Relaxed structures from a DFT study of interstitial Zn at the As core of the 90° Shockley partial in GaAs (F-43m)

They can include metastable forms and reference structures, such as a clean host or a free molecule. Learned potentials proposed many of the starting structures, and made any amorphous part.

The defect in the dipole's cell (As288Ga288Zn, charge -2), relaxed in r2SCAN:
577
Lattice="19.6274 -19.6999 0.0151 21.968 19.6999 -0.0305 0 0 16.0337" pbc="T T T"
As 20.439 -16.83 0.023
Ga 22.726 -16.001 0.02
As 15.684 -13.54 0.022
As 22.624 -13.544 0.014
Ga 18 -12.717 0.022
Ga 24.904 -12.684 0.004
As 10.977 -10.275 0.024
As 17.963 -10.256 0.015
As 24.868 -10.245 0.001
Ga 20.281 -9.441 0.012
As 20.303 -6.984 0.012
Ga 22.616 -6.161 0.008
Ga 29.47 -6.226 0.006
Ga 8.597 -6.123 0.02
Ga 15.693 -6.145 0.005
As 29.504 -3.8 -0.008
As 8.507 -3.665 0.022
As 15.815 -3.688 -0.001
As 22.712 -3.705 0.012
As 36.222 -3.741 0.039
Ga 3.822 -2.869 0.02
Ga 18.172 -2.872 0.004
Ga 25.023 -2.872 0.007
As 18.504 -0.427 0.002
As 25.249 -0.416 0.028
As 38.258 -0.429 0.034
Ga 1.143 0.413 0.035
Ga 27.567 0.398 0
As 35.456 2.811 0.022
As 21.131 2.868 -0.002
As 14.357 3.006 -0.008
Ga 30.583 3.543 0.046
Ga 23.468 3.697 -0.001
Ga 37.757 3.696 0.009
Ga 16.639 3.757 0
As 30.599 6.053 0.004
As 16.711 6.192 0.001
As 23.581 6.155 -0.003
Ga 32.937 6.926 0.007
Ga 19.004 6.999 -0.005
Ga 25.914 6.966 0
As 19.024 9.445 -0.003
As 25.949 9.429 -0.003
Ga 14.431 10.231 0.013
Ga 28.277 10.247 0.005
Ga 21.323 10.267 -0.008
As 14.405 12.667 0.043
As 21.286 12.72 -0.01
As 28.251 12.714 -0.006
Ga 16.681 13.517 0.006
Ga 23.589 13.541 -0.011
As 23.488 15.995 -0.015
Ga 18.856 16.812 0.004
Ga 31.805 -3.022 0.072
As 3.48 -0.417 0.087
Ga 7.918 0.399 0.062
As 31.967 -0.617 0.155
Ga 35.927 0.35 0.175
Ga 13.877 0.626 0.273
Ga 11.637 0.617 1.308
Ga 12.173 -6.057 1.947
As 12.234 -3.573 1.857
As 10.969 2.94 1.899
Ga 8.709 7.022 1.947
As 16.998 -16.825 2.034
Ga 19.292 -15.99 2.03
As 19.177 -13.535 2.022
As 26.052 -13.502 1.992
Ga 14.47 -12.757 2.027
Ga 21.479 -12.717 2.017
As 14.462 -10.272 2.015
As 21.437 -10.262 2.012
As 28.311 -10.248 1.987
Ga 30.622 -9.485 1.995
Ga 9.816 -9.403 2.029
Ga 16.794 -9.44 2.021
Ga 23.737 -9.434 2.01
As 30.61 -7.061 1.993
As 16.826 -6.971 2.025
As 23.755 -6.984 2.008
As 9.827 -6.908 2.019
Ga 19.16 -6.158 2.019
Ga 26.06 -6.175 1.998
As 5.035 -3.674 2.032
As 19.273 -3.699 2.028
As 26.139 -3.723 1.996
Ga 21.604 -2.865 2.019
Ga 28.445 -2.932 1.991
Ga 14.672 -2.811 1.984
Ga 35.117 -2.815 2.037
As 28.678 -0.476 1.96
As 21.857 -0.412 2.034
As 34.613 -0.44 2.049
Ga 17.48 0.411 2.035
Ga 24.176 0.432 2.022
Ga 39.359 0.422 2.019
As 4.246 2.871 2.009
As 17.71 2.868 2.004
As 24.609 2.869 2.006
Ga 34.192 3.536 2.028
Ga 20.013 3.699 2.007
Ga 26.999 3.665 2.003
Ga 6.498 3.757 1.966
Ga 13.211 3.83 1.969
As 34.105 6.049 2.006
As 27.081 6.134 2.003
As 13.271 6.249 1.997
As 20.126 6.156 2
Ga 29.442 6.912 2.02
Ga 15.575 6.997 2.003
Ga 22.436 6.986 2.001
As 15.583 9.432 2.01
As 22.474 9.444 1.998
As 29.466 9.409 2.005
Ga 17.873 10.255 2.001
Ga 24.79 10.268 1.999
As 17.839 12.699 2.001
As 24.767 12.729 1.997
Ga 20.125 13.529 1.998
Ga 27.084 13.564 2.001
As 20.027 15.975 1.995
Ga 22.304 16.812 1.992
As 22.032 19.271 2.007
Ga 32.884 -6.212 2.065
As 32.872 -3.779 2.12
Ga 7.352 -2.794 2.069
As 15.193 -0.4 2.062
Ga 4.671 0.423 2.076
As 31.729 2.723 2.079
As 7.052 -0.338 2.209
Ga 31.006 0.34 2.185
As 11.745 -0.362 3.632
Ga 11.185 -2.752 3.916
Ga 27.623 0.375 3.945
Ga 35.939 0.365 3.87
Ga 9.86 3.81 3.93
As 9.851 6.242 3.943
As 20.452 -16.826 4.034
Ga 22.739 -15.995 4.032
As 15.692 -13.54 4.025
As 22.626 -13.543 4.021
Ga 18.007 -12.715 4.023
Ga 24.915 -12.717 4.011
As 10.979 -10.274 4.028
As 17.973 -10.257 4.019
As 24.868 -10.271 4.01
Ga 27.163 -9.468 3.996
Ga 13.3 -9.397 4.01
Ga 20.29 -9.439 4.017
As 20.32 -6.982 4.015
As 27.157 -7.037 4.001
As 13.315 -6.906 3.988
Ga 29.467 -6.316 3.996
Ga 22.633 -6.152 4.011
Ga 15.669 -6.113 4.027
Ga 8.674 -6.009 4.029
As 29.462 -3.907 3.978
As 22.743 -3.699 4.011
As 36.251 -3.745 4.005
As 15.757 -3.646 4.038
As 8.701 -3.5 4.035
Ga 3.8 -2.881 4.028
Ga 18.135 -2.852 4.03
Ga 25.059 -2.875 4.002
As 3.48 -0.424 4.034
As 25.305 -0.422 4.003
As 38.271 -0.426 4.013
Ga 1.169 0.42 4.024
Ga 14.039 0.4 4.048
As 28.142 2.808 4.019
As 35.468 2.82 4.019
As 14.279 2.875 3.957
As 21.136 2.874 4.013
As 7.578 3.002 3.996
Ga 16.575 3.687 4
Ga 23.472 3.709 4.007
Ga 37.765 3.701 3.998
As 16.681 6.141 4.002
As 30.601 6.063 4.047
As 23.59 6.17 4.004
Ga 32.942 6.927 4.007
Ga 12.141 7.032 4
Ga 18.98 6.968 4.002
Ga 25.924 6.987 4.001
As 19.013 9.42 4
As 12.133 9.458 4.002
As 25.97 9.456 4
Ga 14.439 10.23 4.012
Ga 21.312 10.252 4.003
Ga 28.304 10.29 4
As 14.421 12.66 4.024
As 21.281 12.705 4.001
As 28.31 12.776 3.997
Ga 16.694 13.516 4.005
Ga 23.581 13.53 4.001
As 23.475 15.983 3.999
Ga 18.88 16.816 4
Ga 31.685 -3.025 4.134
As 18.464 -0.405 4.097
Ga 20.797 0.426 4.062
Ga 30.584 3.56 4.078
Ga 8.082 0.614 4.296
As 31.196 -0.622 4.586
Ga 10.315 0.606 5.335
As 28.914 -0.606 5.766
As 34.902 -0.454 5.898
As 10.943 2.93 5.911
As 16.986 -16.825 6.039
Ga 19.287 -15.994 6.039
As 19.173 -13.537 6.031
As 26.051 -13.498 6.03
Ga 14.512 -12.708 6.024
Ga 21.478 -12.718 6.028
As 21.436 -10.262 6.023
As 14.485 -10.238 6.011
As 28.314 -10.248 6
Ga 30.616 -9.464 6.023
Ga 9.817 -9.402 6.029
Ga 16.814 -9.425 6.021
Ga 23.738 -9.434 6.012
As 16.848 -6.965 6.015
As 23.759 -6.985 6.015
As 30.61 -7.037 6.023
As 9.825 -6.909 6.031
Ga 32.91 -6.265 6.046
Ga 19.18 -6.152 6.019
Ga 26.066 -6.186 6.008
Ga 12.168 -6.058 6.011
As 5.012 -3.706 6.023
As 19.302 -3.697 6.015
As 26.139 -3.74 6.007
As 12.217 -3.57 6.009
Ga 28.448 -3.001 5.969
Ga 21.638 -2.863 6.018
Ga 35.108 -2.918 5.994
Ga 7.314 -2.815 6.021
As 21.951 -0.414 6.03
Ga 24.275 0.431 6.019
Ga 39.36 0.425 6.006
As 4.244 2.878 6.025
As 17.682 2.868 6.014
As 24.611 2.879 6.011
Ga 13.231 3.726 5.972
Ga 20 3.696 6.01
Ga 26.977 3.688 5.992
Ga 34.264 3.673 6.019
Ga 6.505 3.761 6.026
As 34.162 6.142 6.01
As 13.257 6.175 5.99
As 20.118 6.154 6.009
As 27.076 6.153 6.007
Ga 8.714 7.014 5.965
Ga 15.556 6.969 6.003
Ga 22.431 6.981 6.006
Ga 29.425 6.958 6.019
As 15.578 9.408 6.008
As 22.47 9.437 6.007
As 29.458 9.439 6.01
Ga 17.871 10.235 6.003
Ga 24.787 10.255 6.005
As 17.845 12.678 5.997
As 24.759 12.712 6.003
Ga 20.128 13.527 6.006
Ga 27.074 13.539 5.998
As 20.036 15.978 6.003
Ga 22.314 16.821 6.008
As 22.063 19.285 6.018
As 32.884 -3.837 6.078
Ga 14.621 -2.781 6.063
As 6.77 -0.404 6.102
Ga 4.497 0.415 6.07
Ga 17.277 0.426 6.085
As 31.932 2.799 6.087
As 14.894 -0.328 6.206
Ga 32.629 0.403 6.28
As 10.206 -0.387 7.641
Ga 10.812 -2.776 7.918
Ga 27.894 0.408 7.906
Ga 35.944 0.365 7.914
Ga 9.874 3.779 7.93
As 20.451 -16.825 8.046
Ga 22.735 -15.992 8.04
As 15.686 -13.536 8.034
As 22.633 -13.534 8.032
Ga 18.005 -12.712 8.036
Ga 24.913 -12.671 8.021
As 10.981 -10.259 8.038
As 17.971 -10.25 8.031
As 24.883 -10.228 8.019
Ga 13.312 -9.42 8.018
Ga 20.291 -9.432 8.027
Ga 27.186 -9.423 8.004
As 20.322 -6.973 8.027
As 27.205 -6.978 8.014
As 13.348 -6.946 7.994
Ga 29.513 -6.187 8.025
Ga 8.597 -6.121 8.038
Ga 15.694 -6.141 8.021
Ga 22.641 -6.146 8.022
As 36.246 -3.784 7.989
As 8.506 -3.663 8.041
As 15.815 -3.684 8.015
As 22.761 -3.688 8.021
As 29.568 -3.736 8.015
Ga 3.829 -2.872 8.044
Ga 18.171 -2.867 8.02
Ga 25.088 -2.857 8.011
As 18.498 -0.421 8.017
As 25.483 -0.415 7.951
As 38.261 -0.435 8
Ga 20.814 0.426 8.003
As 35.461 2.814 8.019
As 7.634 2.881 8.006
As 21.13 2.875 8.014
As 28.188 2.853 7.969
As 14.354 3.007 8.01
Ga 30.602 3.617 8.03
Ga 23.468 3.708 8.01
Ga 37.767 3.702 8.016
Ga 16.635 3.762 8.017
As 30.605 6.103 8.014
As 9.843 6.213 7.964
As 16.708 6.196 8.014
As 23.58 6.164 8.013
Ga 32.946 6.949 8.01
Ga 12.139 6.997 7.992
Ga 19.001 7.001 8.014
Ga 25.914 6.97 8.014
As 12.132 9.428 8.002
As 19.023 9.446 8.014
As 25.949 9.432 8.014
Ga 14.438 10.202 8.013
Ga 21.324 10.265 8.012
Ga 28.276 10.251 8.02
As 14.42 12.629 8.027
As 21.29 12.716 8.012
As 28.25 12.717 8.012
Ga 16.697 13.478 7.996
Ga 23.593 13.538 8.011
As 23.495 15.992 8.01
Ga 18.869 16.8 8.001
Ga 31.891 -3.014 8.138
As 3.5 -0.417 8.119
Ga 1.175 0.419 8.075
Ga 7.92 0.399 8.083
Ga 13.87 0.628 8.294
As 32.444 -0.622 8.543
Ga 11.635 0.618 9.33
As 34.711 -0.608 9.775
As 12.234 -3.571 9.874
Ga 24.272 0.425 9.944
As 10.967 2.939 9.918
As 16.998 -16.822 10.041
Ga 19.296 -15.987 10.047
As 19.178 -13.533 10.037
As 26.051 -13.5 10.01
Ga 14.474 -12.752 10.038
Ga 21.481 -12.712 10.033
As 14.465 -10.267 10.03
As 21.443 -10.256 10.029
As 28.306 -10.248 10.005
Ga 30.61 -9.483 10.019
Ga 9.819 -9.398 10.046
Ga 16.798 -9.436 10.035
Ga 23.745 -9.424 10.027
As 30.598 -7.057 10.028
As 16.832 -6.967 10.038
As 23.772 -6.973 10.024
As 9.828 -6.904 10.036
Ga 19.167 -6.153 10.03
Ga 26.08 -6.157 10.019
Ga 12.174 -6.054 9.964
As 19.287 -3.693 10.033
As 26.177 -3.703 10.017
Ga 35.115 -3.024 10.003
Ga 21.623 -2.858 10.015
Ga 28.494 -2.916 10.029
Ga 14.672 -2.809 9.999
As 28.793 -0.461 9.979
As 21.921 -0.408 9.997
Ga 17.477 0.416 10.049
Ga 39.321 0.425 10.006
As 4.249 2.871 10.03
As 17.708 2.874 10.02
As 24.629 2.87 10.001
Ga 34.164 3.558 10.009
Ga 20.012 3.705 10.022
Ga 27.015 3.659 10.007
Ga 6.499 3.759 9.985
Ga 13.209 3.829 9.988
As 27.089 6.132 10.01
As 34.107 6.065 10.009
As 13.271 6.247 10.016
As 20.124 6.161 10.02
Ga 29.443 6.93 10.035
Ga 8.707 7.021 9.965
Ga 15.576 6.993 10.021
Ga 22.436 6.987 10.02
As 15.584 9.425 10.025
As 22.473 9.444 10.02
As 29.465 9.421 10.022
Ga 17.872 10.252 10.02
Ga 24.79 10.266 10.019
As 17.835 12.696 10.018
As 24.767 12.726 10.019
Ga 20.123 13.525 10.014
Ga 27.085 13.561 10.022
As 20.021 15.974 10.007
Ga 22.299 16.813 10.008
As 22.003 19.272 10.017
Ga 32.908 -6.338 10.067
As 32.889 -3.936 10.128
As 5.037 -3.677 10.056
Ga 7.353 -2.795 10.09
As 15.193 -0.398 10.078
Ga 4.678 0.424 10.106
As 31.711 2.784 10.065
As 7.056 -0.339 10.233
Ga 31.072 0.397 10.26
As 11.748 -0.362 11.653
Ga 11.187 -2.752 11.935
Ga 27.609 0.412 11.926
Ga 35.773 0.389 11.908
Ga 9.859 3.81 11.948
Ga 22.738 -15.993 12.049
As 15.679 -13.552 12.038
As 22.626 -13.541 12.038
Ga 17.999 -12.725 12.039
Ga 24.916 -12.71 12.028
As 10.982 -10.271 12.043
As 17.968 -10.264 12.034
As 24.875 -10.262 12.028
Ga 13.303 -9.395 12.025
Ga 20.285 -9.444 12.031
Ga 27.172 -9.447 12.014
As 20.315 -6.986 12.028
As 27.175 -7.009 12.025
As 13.318 -6.904 12.003
Ga 22.627 -6.153 12.022
Ga 29.48 -6.231 12.03
Ga 15.672 -6.112 12.041
Ga 8.675 -6.011 12.048
As 29.509 -3.8 12.047
As 36.236 -3.752 12.046
As 22.738 -3.698 12.015
As 15.763 -3.645 12.05
Ga 3.793 -2.881 12.046
Ga 18.143 -2.85 12.035
Ga 25.054 -2.869 12.009
As 3.46 -0.424 12.049
As 25.291 -0.412 11.967
As 38.152 -0.432 11.95
Ga 1.139 0.417 12.039
Ga 20.832 0.421 12.038
As 28.149 2.827 12.038
As 35.424 2.837 12.007
As 14.281 2.875 11.975
As 21.145 2.871 12.019
As 7.579 3.001 12.014
Ga 16.576 3.69 12.019
Ga 23.483 3.697 12.012
Ga 37.756 3.683 12.005
As 16.68 6.145 12.025
As 9.849 6.24 11.96
As 23.595 6.16 12.016
Ga 32.945 6.931 12.021
Ga 12.139 7.029 12.017
Ga 18.979 6.972 12.024
Ga 25.93 6.976 12.016
As 19.008 9.426 12.025
As 25.972 9.448 12.017
As 12.131 9.454 12.018
Ga 14.445 10.202 12.038
Ga 21.309 10.254 12.023
Ga 28.305 10.287 12.022
As 21.273 12.708 12.023
As 28.311 12.773 12.018
Ga 16.689 13.502 12.027
Ga 23.575 13.53 12.019
As 23.466 15.984 12.017
Ga 18.861 16.812 12.003
As 20.449 -16.826 12.051
As 8.703 -3.502 12.055
Ga 31.803 -3.018 12.112
As 18.489 -0.405 12.093
Ga 14.043 0.399 12.066
Ga 30.588 3.59 12.082
As 30.6 6.084 12.064
As 14.427 12.622 12.058
As 32.025 -0.615 12.195
Ga 8.085 0.614 12.317
Ga 10.317 0.607 13.354
As 10.945 2.931 13.928
As 19.159 -13.55 14.048
As 26.049 -13.499 14.046
Ga 14.518 -12.707 14.045
Ga 21.465 -12.732 14.043
As 21.419 -10.279 14.039
As 14.485 -10.238 14.028
As 28.311 -10.25 14.016
Ga 23.718 -9.456 14.029
Ga 30.611 -9.46 14.033
Ga 9.818 -9.409 14.049
Ga 16.813 -9.427 14.037
As 16.844 -6.968 14.03
As 23.719 -7.014 14.031
As 30.604 -7.034 14.04
As 9.827 -6.914 14.049
Ga 19.176 -6.155 14.032
Ga 26.017 -6.226 14.026
Ga 12.17 -6.059 14.028
As 26.045 -3.797 14.031
As 5.01 -3.707 14.038
As 19.294 -3.701 14.026
As 12.222 -3.571 14.026
Ga 28.324 -3.03 14.032
Ga 21.628 -2.869 14.025
Ga 7.312 -2.816 14.037
As 28.302 -0.612 13.985
As 21.935 -0.421 14.029
Ga 24.25 0.429 14.011
Ga 39.251 0.41 14.007
As 4.242 2.877 14.04
As 17.688 2.866 14.028
As 24.609 2.873 14.025
Ga 13.233 3.725 13.989
Ga 20.008 3.688 14.022
Ga 26.975 3.68 14.027
Ga 6.503 3.761 14.042
As 20.121 6.148 14.024
As 27.076 6.146 14.027
As 13.259 6.174 14.006
As 34.166 6.155 14.029
Ga 8.712 7.014 13.98
Ga 15.557 6.972 14.03
Ga 22.436 6.972 14.021
As 15.576 9.412 14.045
As 22.471 9.431 14.022
As 29.459 9.431 14.033
Ga 17.865 10.248 14.029
Ga 24.787 10.251 14.021
As 17.829 12.696 14.035
As 24.757 12.71 14.018
Ga 20.114 13.538 14.024
Ga 27.072 13.538 14.015
As 20.01 15.992 14.022
Ga 22.293 16.825 14.02
As 21.99 19.285 14.012
As 16.96 -16.832 14.052
Ga 19.27 -16.007 14.051
Ga 32.91 -6.278 14.072
As 32.888 -3.86 14.101
Ga 35.103 -2.926 14.06
Ga 14.628 -2.781 14.077
As 35.076 -0.456 14.063
As 6.765 -0.404 14.116
Ga 4.49 0.413 14.08
Ga 17.3 0.421 14.091
As 31.937 2.823 14.086
Ga 34.267 3.693 14.055
Ga 29.426 6.948 14.05
Zn 30.571 -0.548 14.202
As 14.91 -0.33 14.218
Ga 32.888 0.523 14.209
As 10.205 -0.388 15.656
Ga 10.814 -2.777 15.934
Ga 9.875 3.781 15.946
Ga 13.308 -9.429 16.037
Ga 27.17 -9.447 16.022
As 13.346 -6.953 16.012
As 27.169 -7.012 16.027
Ga 20.821 0.42 16.023
As 28.136 2.813 16.016
As 7.635 2.882 16.021
As 9.844 6.215 15.979
Ga 12.14 6.999 16.005
As 12.135 9.43 16.01
